Tetragonal Ta2Pt2In from first principles

Ta2Pt2In was derived from Ta2Rh2In (I4/mmm; itself a constructed crystal) by replacing Rh by Pt.

Method
Structure relaxed by r2SCAN in a DFT program. Relaxed separately: the hybrid HSE06.

Computing times, on virtual CPUs of a shared Intel Xeon server
Method | k-points | One run
r2SCAN | 11×11×11 | 97 s on 1 CPU
r2SCAN+SOC | 11×11×11 | 2.3 min on 2 CPUs
HSE06 | 9×9×9 | 64 s on 8 CPUs
One run is the wall time to compute the 5-atom cell from scratch, at fixed geometry with those k-points, plus any analysis of its bands, orbitals and charges, which differs between methods.

The plasma energy is the unscreened one, from the bands' slopes on the Fermi surface, which was sampled on a fine grid of its own, and not on the k-mesh. It is not the plasmon's energy, which is shifted by transitions between bands. Among metals that have been measured, Drude fits to optical data mostly come within 10% of such values for simple and noble metals. They are up to about 40% lower for transition metals and their compounds, and lower still for strongly correlated ones. The mean over directions is a root mean square, and can be far from the value in any one direction: here the values in the basal plane and along c differ by a factor of up to 1.6. Spin-orbit coupling can matter with Pt and Ta: in tests on metals with 5d elements, it lowered the plasma energy by 5% typically and 17% at most. The product ρλ of resistivity and mean free path follows from the Fermi surface alone, which was sampled on a fine grid of its own, and not on the k-mesh. It assumes one mean free path λ for all electrons, and gives neither ρ nor λ by itself. The smaller it is, the less resistivity a thin film's or wire's surfaces add. As a guide to real films it is rough: among metals that have been measured, fits to resistivity against thickness match it for some, and are larger for most, at times tenfold. The mean over directions is a harmonic one, and can be far from the value in any one direction: here the values in the basal plane and along c differ by a factor of up to 2.5. Spin-orbit coupling can matter with Pt and Ta: in tests on W and Pt, it raised ρλ by 10 to 25%. HSE06 tends to make a metal's bands too wide and its moments too large, so a GGA is often nearer to measurement.

Structure
Tetragonal, I4/mmm (No. 139), with a = 3.276 Å, c = 16.610 Å
Pt 4e (0, 0, 0.3866)
In 2a (0, 0, 0)
Ta 4e (0, 0, 0.1966)

Properties
Formation energy (eV/atom): r2SCAN gives −0.499, HSE06 gives −0.592
Volume per atom (Å³): r2SCAN gives 17.83, HSE06 gives 17.76
Drude plasma energy (mean over directions), in eV: r2SCAN gives 4.59
Resistivity times mean free path, ρλ (mean over directions), in 10⁻¹⁶ Ω m²: r2SCAN gives 16.02

It has no band gap in r2SCAN. It has none in HSE06 either.

Stability
At 0 K, the machine-learned potential PET-OMAD-S finds no imaginary vibration in a supercell of 80 atoms.